Relaxed structures from a DFT study of Co substituting for Si at the coincidence interface of B20 CoSi(001) with Ti(0001)

They can include metastable forms and reference structures, such as a clean host or a free molecule. Learned potentials proposed many of the starting structures, and made any amorphous part.

A slab (Co73Si71Ti60, net moment 17.9 μB), relaxed in r2SCAN with the first 39 atoms held:
204
Lattice="8.7644 0 0 -4.3822 13.1466 0 0 0 33.56" pbc="T T F"
Ti 4.428 11.947 12.849
Ti 0.111 4.222 12.916
Ti 4.551 6.603 12.919
Ti 4.497 1.356 13.08
Ti 0.084 9.249 13.068
Ti 2.911 4.484 13.382
Ti -1.334 6.698 13.352
Ti -2.708 9.281 13.414
Ti 7.466 1.507 13.534
Ti 1.796 1.921 13.504
Ti 6.134 4.07 13.548
Ti 3.014 9.566 13.54
Ti 1.827 7.018 13.574
Ti 1.752 12.111 13.559
Ti -1.797 12.254 13.624
Si -0.18 3.221 15.232
Si 4.22 3.202 15.201
Co 0.727 5.451 15.152
Co 5.112 5.558 15.16
Si 4.209 7.787 15.181
Co 0.829 9.996 15.248
Co 0.681 0.978 15.3
Co 5.21 1.097 15.277
Si -0.12 7.792 15.267
Co 5.079 10.062 15.31
Si 4.046 12.08 15.295
Si -0.081 12.095 15.434
Si 2.914 1.052 15.899
Si -1.48 5.448 15.858
Si 2.891 5.506 15.888
Si -1.456 9.915 15.897
Co 2.01 3.299 16.046
Co -2.36 7.752 16.024
Co 6.377 3.297 16.123
Co 2.012 7.764 16.122
Si 7.277 1.048 16.164
Si 2.903 9.891 16.159
Co -2.349 12.098 16.213
Co 1.991 12.1 16.318
Co -1.956 7.402 5.108
Ti -0.188 5.748 6.447
Ti 1.303 8.328 6.387
Ti 5.708 0.461 6.544
Ti 4.412 2.983 6.535
Ti 1.337 3.171 6.507
Ti 5.759 5.801 6.457
Ti 4.532 8.228 6.45
Ti -3.043 10.908 6.536
Ti 0.088 0.355 6.555
Ti 0.073 10.842 6.583
Ti 3.004 0.582 6.876
Ti 7.39 3.168 6.855
Ti 2.963 5.837 6.876
Ti 2.986 11.134 6.88
Ti -1.415 8.414 7.035
Ti 2.879 9.022 8.581
Ti 7.302 1.153 8.652
Ti 1.265 1.547 8.717
Ti 2.946 3.789 8.656
Ti 5.64 4.152 8.7
Ti 1.207 6.811 8.661
Ti -1.486 11.687 8.695
Ti -1.489 6.399 8.763
Ti 5.579 9.441 8.786
Ti 1.222 12.069 8.768
Ti 4.587 1.547 9.041
Ti 0.213 4.199 8.984
Ti 4.592 6.821 8.989
Ti 0.21 9.494 9.111
Ti 4.575 12.081 9.057
Ti 2.828 5.686 10.809
Ti 7.208 3.018 10.898
Ti -1.589 8.271 10.907
Ti 2.755 10.898 10.88
Ti 2.806 0.415 10.98
Ti 1.851 3.1 11.085
Ti 6.243 5.607 11.102
Ti 0.206 6.159 11.133
Ti 1.849 8.325 11.112
Ti 6.271 0.417 11.155
Ti 0.178 0.905 11.172
Ti 4.501 3.488 11.219
Ti 4.472 8.747 11.173
Ti -2.538 10.924 11.152
Ti 0.104 11.43 11.287
Co 4.208 6.795 17.34
Co -0.154 2.401 17.425
Co 4.192 2.366 17.384
Si 0.703 4.636 17.389
Si 5.064 4.642 17.401
Co -0.19 6.768 17.356
Si 5.095 9.033 17.445
Si 0.698 0.237 17.529
Si 5.06 0.257 17.549
Si 0.688 9.016 17.478
Co -0.199 11.127 17.488
Co 4.213 11.191 17.508
Si 2.066 2.447 18.24
Si 2.067 6.809 18.228
Si 6.437 6.814 18.19
Si 6.438 2.445 18.281
Co -1.435 4.573 18.285
Co 2.941 4.586 18.273
Co -1.45 8.945 18.324
Co 2.947 8.95 18.348
Si -2.322 11.181 18.319
Co 2.943 0.196 18.366
Co 7.321 0.206 18.407
Si 2.068 11.19 18.373
Co 0.751 1.14 19.63
Co 5.11 1.137 19.639
Si -0.128 3.277 19.649
Si 4.244 3.277 19.639
Co 0.736 5.5 19.562
Co 5.124 5.505 19.561
Si -0.136 7.625 19.639
Si 4.262 7.63 19.64
Co 0.734 9.859 19.637
Co 5.122 9.863 19.632
Si -0.137 12.018 19.704
Si 4.261 12.028 19.708
Si -1.501 5.457 20.44
Si 2.884 5.458 20.439
Si 2.876 1.081 20.493
Si 7.259 1.082 20.506
Co 2.017 3.327 20.511
Co 6.389 3.323 20.516
Co -2.37 7.678 20.514
Co 2.006 7.677 20.513
Si -1.501 9.813 20.484
Si 2.883 9.813 20.497
Co -2.365 12.072 20.553
Co 2.003 12.073 20.57
Co -0.182 2.404 21.8
Co 4.192 2.403 21.803
Si 0.692 4.642 21.835
Si 5.069 4.64 21.834
Co -0.192 6.765 21.799
Co 4.191 6.767 21.795
Co -0.195 11.133 21.83
Co 4.186 11.149 21.817
Si 0.689 0.254 21.867
Si 5.067 0.254 21.873
Si 0.692 8.996 21.871
Si 5.07 8.996 21.855
Co 2.931 0.206 22.735
Co 7.315 0.204 22.733
Si 2.056 2.453 22.66
Si 6.441 2.451 22.66
Co -1.445 4.592 22.713
Co 2.931 4.593 22.713
Si 2.064 6.825 22.669
Si 6.441 6.83 22.67
Co -1.446 8.972 22.744
Co 2.925 8.954 22.728
Si -2.325 11.208 22.688
Si 2.06 11.197 22.695
Co 0.749 1.139 23.996
Co 5.131 1.141 23.993
Co 0.742 5.521 23.987
Co 5.129 5.508 23.972
Co 0.744 9.894 24.02
Co 5.119 9.893 23.959
Si -0.141 3.276 24.063
Si 4.242 3.28 24.062
Si -0.151 7.653 24.085
Si 4.253 7.675 24.118
Si -0.149 12.027 24.083
Si 4.235 12.026 24.09
Si 2.875 1.08 24.88
Si 7.257 1.07 24.883
Co 1.989 3.3 24.877
Co 6.38 3.298 24.873
Si -1.511 5.458 24.873
Si 2.869 5.453 24.873
Co -2.385 7.666 24.884
Co 1.982 7.684 24.907
Si -1.596 9.834 24.934
Si 2.92 9.836 24.887
Co -2.4 12.083 24.895
Co 1.987 12.066 24.895
Co -0.142 2.368 26.162
Co 4.246 2.371 26.158
Co 4.227 6.678 26.167
Co -0.151 6.75 26.189
Co -0.156 11.132 26.18
Co 4.254 11.154 26.213
Si 5.118 0.224 26.44
Si 0.73 4.603 26.433
Si 5.113 4.574 26.433
Si 0.743 0.236 26.469
Si 0.692 8.99 26.464
Co 2.938 0.187 26.996
Co 7.305 0.175 27.007
Si 2.1 2.369 27.045
Si 6.479 2.372 27.044
Co -1.459 4.536 26.99
Co 2.915 4.523 26.995
Si 6.426 6.714 26.996
Co -1.543 8.934 27
Co 2.92 8.966 26.974
Si 2.096 6.721 27.061
Si -2.298 11.19 27.084
Si 2.09 11.157 27.062

A slab (Co73Si71Ti60, net moment 28.1 μB), relaxed in r2SCAN with the first 39 atoms held:
204
Lattice="8.7644 0 0 -4.3822 13.1466 0 0 0 33.56" pbc="T T F"
Ti 4.428 11.947 12.849
Ti 0.111 4.222 12.916
Ti 4.551 6.603 12.919
Ti 4.497 1.356 13.08
Ti 0.084 9.249 13.068
Ti 2.911 4.484 13.382
Ti -1.334 6.698 13.352
Ti -2.708 9.281 13.414
Ti 7.466 1.507 13.534
Ti 1.796 1.921 13.504
Ti 6.134 4.07 13.548
Ti 3.014 9.566 13.54
Ti 1.827 7.018 13.574
Ti 1.752 12.111 13.559
Ti -1.797 12.254 13.624
Si -0.18 3.221 15.232
Si 4.22 3.202 15.201
Co 0.727 5.451 15.152
Co 5.112 5.558 15.16
Si 4.209 7.787 15.181
Co 0.829 9.996 15.248
Co 0.681 0.978 15.3
Co 5.21 1.097 15.277
Si -0.12 7.792 15.267
Co 5.079 10.062 15.31
Si 4.046 12.08 15.295
Si -0.081 12.095 15.434
Si 2.914 1.052 15.899
Si -1.48 5.448 15.858
Si 2.891 5.506 15.888
Si -1.456 9.915 15.897
Co 2.01 3.299 16.046
Co -2.36 7.752 16.024
Co 6.377 3.297 16.123
Co 2.012 7.764 16.122
Si 7.277 1.048 16.164
Si 2.903 9.891 16.159
Co -2.349 12.098 16.213
Co 1.991 12.1 16.318
Ti 5.708 0.487 6.542
Ti 1.336 3.1 6.509
Ti 0.043 5.628 6.518
Ti 5.712 5.729 6.496
Ti 4.405 8.273 6.532
Ti 1.314 8.389 6.52
Ti -3.069 11.029 6.545
Ti 0.018 0.372 6.559
Ti 4.421 2.98 6.55
Ti 0 10.908 6.574
Ti 2.997 0.575 6.848
Ti 7.381 3.211 6.825
Ti 2.997 5.841 6.835
Ti -1.395 8.485 6.84
Ti 2.967 11.115 6.87
Ti 2.922 3.811 8.639
Ti -1.467 6.445 8.614
Ti 7.284 1.19 8.663
Ti 1.275 1.521 8.723
Ti 5.654 4.149 8.717
Ti 1.262 6.805 8.693
Ti 2.907 9.075 8.659
Ti -3.117 9.432 8.712
Ti -1.49 11.725 8.709
Ti 1.232 12.062 8.757
Ti 4.553 1.542 9.046
Ti 0.187 4.185 8.986
Ti 4.596 6.811 8.977
Ti 0.171 9.467 9.047
Ti 4.543 12.067 9.052
Ti 2.836 5.694 10.828
Ti 7.205 3.01 10.927
Ti -1.582 8.262 10.909
Ti 2.744 10.911 10.914
Ti 2.799 0.409 11.007
Ti 6.251 0.415 11.147
Ti 1.845 3.098 11.075
Ti 6.258 5.614 11.081
Ti 0.2 6.151 11.115
Ti 1.827 8.333 11.125
Ti -2.557 10.915 11.139
Ti 0.167 0.893 11.168
Ti 4.497 3.49 11.217
Ti 4.47 8.741 11.163
Ti 0.088 11.411 11.271
Co 4.21 6.795 17.34
Co -0.152 2.399 17.425
Co 4.189 2.366 17.383
Si 0.704 4.635 17.39
Si 5.066 4.641 17.399
Co -0.184 6.77 17.355
Si 5.098 9.033 17.443
Si 0.698 0.237 17.532
Si 5.057 0.256 17.549
Si 0.688 9.017 17.479
Co -0.198 11.127 17.491
Co 4.213 11.191 17.508
Si 2.065 2.443 18.242
Si 2.069 6.808 18.226
Si 6.441 6.813 18.185
Si 6.437 2.446 18.279
Co -1.433 4.572 18.284
Co 2.942 4.585 18.271
Co -1.448 8.948 18.33
Co 2.95 8.952 18.349
Si -2.32 11.183 18.317
Co 2.939 0.19 18.374
Co 7.318 0.208 18.407
Si 2.069 11.192 18.375
Co 0.753 1.133 19.64
Co 5.103 1.14 19.636
Si -0.125 3.274 19.648
Si 4.244 3.278 19.636
Co 0.743 5.497 19.565
Co 5.13 5.504 19.556
Si -0.129 7.625 19.635
Si 4.269 7.63 19.635
Co 0.732 9.864 19.641
Co 5.137 9.868 19.629
Si -0.137 12.022 19.715
Si 4.26 12.031 19.703
Si -1.492 5.456 20.437
Si 2.891 5.457 20.436
Si 2.871 1.081 20.501
Si 7.251 1.093 20.501
Co 2.019 3.326 20.509
Co 6.391 3.327 20.511
Co -2.361 7.676 20.506
Co 2.013 7.678 20.507
Si -1.498 9.815 20.492
Si 2.879 9.81 20.494
Co -2.371 12.076 20.577
Co 2.001 12.069 20.576
Co -0.174 2.406 21.805
Co 4.189 2.409 21.804
Si 0.699 4.641 21.836
Si 5.077 4.638 21.836
Co -0.174 6.769 21.792
Co 4.211 6.762 21.784
Co -0.214 11.137 21.848
Co 4.206 11.1 21.777
Si 0.66 0.222 21.916
Si 5.062 0.268 21.872
Si 0.708 9.005 21.864
Si 5.094 8.985 21.86
Co 7.259 0.277 22.683
Si 2.064 2.463 22.662
Si 6.431 2.458 22.663
Co -1.444 4.587 22.708
Co 2.942 4.592 22.713
Si 2.077 6.82 22.653
Si 6.455 6.81 22.652
Co 2.954 8.959 22.733
Si -2.374 11.226 22.735
Si 2.128 11.232 22.727
Co 2.932 0.199 22.753
Co -1.433 8.956 22.759
Co 5.123 1.138 24.02
Co 0.787 1.167 24.004
Co 0.769 5.511 23.99
Co 5.148 5.509 23.993
Co 5.174 9.829 24.036
Co 0.77 9.9 23.996
Si -0.131 3.284 24.066
Si 4.249 3.276 24.074
Si -0.111 7.639 24.067
Si 4.256 7.634 24.067
Si -0.143 12.025 24.097
Co 4.214 12.059 24.054
Si 7.28 1.034 24.875
Si 2.894 1.072 24.909
Co 2.009 3.306 24.898
Co 6.387 3.291 24.892
Si -1.489 5.437 24.877
Si 2.892 5.452 24.879
Co -2.37 7.672 24.888
Co 2.018 7.688 24.885
Si -1.468 9.816 24.917
Si 2.925 9.874 24.876
Co -2.34 12.038 24.933
Co 1.949 12.06 24.942
Co -0.134 2.364 26.159
Co 4.246 2.373 26.186
Co -0.125 6.733 26.161
Co 4.265 6.734 26.169
Co -0.117 11.116 26.212
Co 4.281 11.106 26.25
Si 0.708 0.196 26.357
Si 0.744 4.598 26.438
Si 5.127 4.595 26.441
Si 0.758 8.962 26.448
Si 5.105 0.228 26.459
Si 5.152 8.955 26.478
Co 2.901 0.161 27.042
Co 7.303 0.155 27.024
Si 6.492 2.364 27.049
Co -1.449 4.531 27.006
Co 2.93 4.548 27.011
Si 2.114 6.75 27.044
Co -1.423 8.892 27.025
Co 2.948 8.914 27.001
Si 2.097 2.376 27.062
Si 6.503 6.734 27.059
Si -2.248 11.094 27.1
Si 2.118 11.11 27.095

A slab (Co73Si71Ti60, net moment 28.4 μB), relaxed in r2SCAN with the first 39 atoms held:
204
Lattice="8.7644 0 0 -4.3822 13.1466 0 0 0 33.56" pbc="T T F"
Ti 4.428 11.947 12.849
Ti 0.111 4.222 12.916
Ti 4.551 6.603 12.919
Ti 4.497 1.356 13.08
Ti 0.084 9.249 13.068
Ti 2.911 4.484 13.382
Ti -1.334 6.698 13.352
Ti -2.708 9.281 13.414
Ti 7.466 1.507 13.534
Ti 1.796 1.921 13.504
Ti 6.134 4.07 13.548
Ti 3.014 9.566 13.54
Ti 1.827 7.018 13.574
Ti 1.752 12.111 13.559
Ti -1.797 12.254 13.624
Si -0.18 3.221 15.232
Si 4.22 3.202 15.201
Co 0.727 5.451 15.152
Co 5.112 5.558 15.16
Si 4.209 7.787 15.181
Co 0.829 9.996 15.248
Co 0.681 0.978 15.3
Co 5.21 1.097 15.277
Si -0.12 7.792 15.267
Co 5.079 10.062 15.31
Si 4.046 12.08 15.295
Si -0.081 12.095 15.434
Si 2.914 1.052 15.899
Si -1.48 5.448 15.858
Si 2.891 5.506 15.888
Si -1.456 9.915 15.897
Co 2.01 3.299 16.046
Co -2.36 7.752 16.024
Co 6.377 3.297 16.123
Co 2.012 7.764 16.122
Si 7.277 1.048 16.164
Si 2.903 9.891 16.159
Co -2.349 12.098 16.213
Co 1.991 12.1 16.318
Ti 5.702 0.488 6.546
Ti 1.331 3.1 6.512
Ti 0.039 5.629 6.521
Ti 5.707 5.73 6.501
Ti 4.401 8.274 6.534
Ti 1.309 8.39 6.524
Ti -3.075 11.03 6.547
Ti 0.014 0.372 6.561
Ti 4.417 2.982 6.552
Ti -0.005 10.91 6.576
Ti 7.378 3.212 6.827
Ti 2.993 5.842 6.837
Ti -1.399 8.486 6.843
Ti 2.993 0.575 6.85
Ti 2.964 11.114 6.873
Ti 2.92 3.81 8.641
Ti -1.469 6.445 8.616
Ti 7.282 1.189 8.664
Ti 1.272 1.521 8.725
Ti 5.652 4.147 8.719
Ti 1.259 6.804 8.696
Ti 2.905 9.073 8.661
Ti -3.121 9.432 8.714
Ti -1.493 11.724 8.711
Ti 1.229 12.06 8.759
Ti 4.552 1.542 9.048
Ti 0.186 4.185 8.988
Ti 4.595 6.81 8.981
Ti 0.17 9.467 9.05
Ti 4.542 12.067 9.055
Ti 2.835 5.694 10.828
Ti 7.203 3.011 10.927
Ti -1.583 8.262 10.908
Ti 2.743 10.91 10.913
Ti 2.798 0.409 11.007
Ti 6.251 0.415 11.147
Ti 1.845 3.099 11.075
Ti 6.257 5.614 11.081
Ti 0.199 6.152 11.116
Ti 1.826 8.334 11.126
Ti -2.557 10.916 11.14
Ti 0.167 0.894 11.169
Ti 4.496 3.491 11.218
Ti 4.471 8.742 11.165
Ti 0.087 11.411 11.273
Co 4.209 6.796 17.34
Co -0.154 2.4 17.425
Co 4.192 2.366 17.384
Si 0.703 4.636 17.39
Si 5.065 4.642 17.401
Co -0.187 6.77 17.355
Si 5.096 9.033 17.445
Si 0.698 0.236 17.53
Si 5.06 0.257 17.55
Si 0.688 9.016 17.477
Co -0.199 11.126 17.489
Co 4.213 11.191 17.509
Si 2.067 2.446 18.239
Si 2.068 6.809 18.227
Si 6.439 6.813 18.187
Si 6.437 2.445 18.281
Co -1.436 4.573 18.284
Co 2.941 4.586 18.273
Co -1.449 8.947 18.325
Co 2.947 8.951 18.348
Si -2.322 11.182 18.319
Co 2.942 0.195 18.367
Co 7.321 0.206 18.409
Si 2.07 11.191 18.374
Co 0.75 1.14 19.632
Co 5.109 1.137 19.641
Si -0.128 3.277 19.648
Si 4.244 3.277 19.638
Co 0.74 5.499 19.564
Co 5.126 5.507 19.561
Si -0.132 7.625 19.634
Si 4.263 7.631 19.638
Co 0.735 9.861 19.636
Co 5.122 9.864 19.633
Si -0.136 12.02 19.707
Si 4.26 12.028 19.711
Si -1.498 5.455 20.436
Si 2.886 5.458 20.439
Si 2.876 1.081 20.494
Si 7.257 1.083 20.507
Co 2.018 3.325 20.509
Co 6.388 3.321 20.513
Co -2.367 7.682 20.509
Co 2.009 7.679 20.511
Si -1.498 9.818 20.481
Si 2.886 9.816 20.498
Co -2.364 12.072 20.553
Co 2.003 12.072 20.571
Co -0.182 2.405 21.8
Co 4.192 2.404 21.804
Si 0.693 4.638 21.833
Si 5.069 4.64 21.835
Co -0.179 6.766 21.79
Co 4.197 6.772 21.791
Co -0.19 11.132 21.837
Co 4.193 11.145 21.824
Si 0.689 0.256 21.864
Si 5.065 0.256 21.875
Si 0.698 8.997 21.865
Si 5.072 8.996 21.855
Si 6.445 6.81 22.643
Co 2.927 0.21 22.742
Co 7.311 0.21 22.732
Si 2.056 2.456 22.663
Si 6.437 2.45 22.661
Co -1.453 4.585 22.7
Co 2.933 4.588 22.707
Si 2.067 6.816 22.663
Co -1.437 8.964 22.749
Co 2.927 8.956 22.741
Si -2.321 11.214 22.687
Si 2.067 11.202 22.698
Co 0.751 1.141 23.994
Co 5.128 1.138 24.003
Co 0.752 5.501 23.985
Co 5.132 5.511 23.984
Co 0.763 9.891 24.018
Co 5.137 9.894 23.974
Si -0.141 3.279 24.06
Si 4.239 3.279 24.065
Si -0.119 7.634 24.063
Si 4.253 7.666 24.102
Si -0.143 12.035 24.087
Si 4.236 12.04 24.072
Co -2.351 7.654 24.843
Si 2.869 1.075 24.89
Si 7.253 1.077 24.884
Co 1.989 3.301 24.89
Co 6.375 3.3 24.879
Si -1.496 5.442 24.863
Si 2.872 5.447 24.87
Co 1.998 7.694 24.908
Si -1.548 9.835 24.916
Si 2.927 9.812 24.919
Co -2.41 12.088 24.897
Co 1.997 12.066 24.91
Co -0.157 2.373 26.165
Co 4.228 2.37 26.165
Co -0.153 6.747 26.18
Co 4.212 6.713 26.166
Co -0.166 11.134 26.174
Co 4.211 11.181 26.2
Si 5.1 0.228 26.441
Si 0.712 4.598 26.427
Si 5.096 4.583 26.427
Si 0.723 8.985 26.436
Co 5.141 8.994 26.383
Si 0.723 0.25 26.47
Co 2.909 0.163 27.012
Co 7.285 0.187 27.02
Co 2.898 4.526 27.009
Co -1.482 4.556 26.998
Si 6.431 6.752 27.012
Co -1.449 8.917 27.049
Si 2.086 2.365 27.058
Si 6.46 2.39 27.052
Si 2.065 6.72 27.066
Co 2.902 8.927 27.07
Si -2.324 11.144 27.069
Si 2.051 11.16 27.079
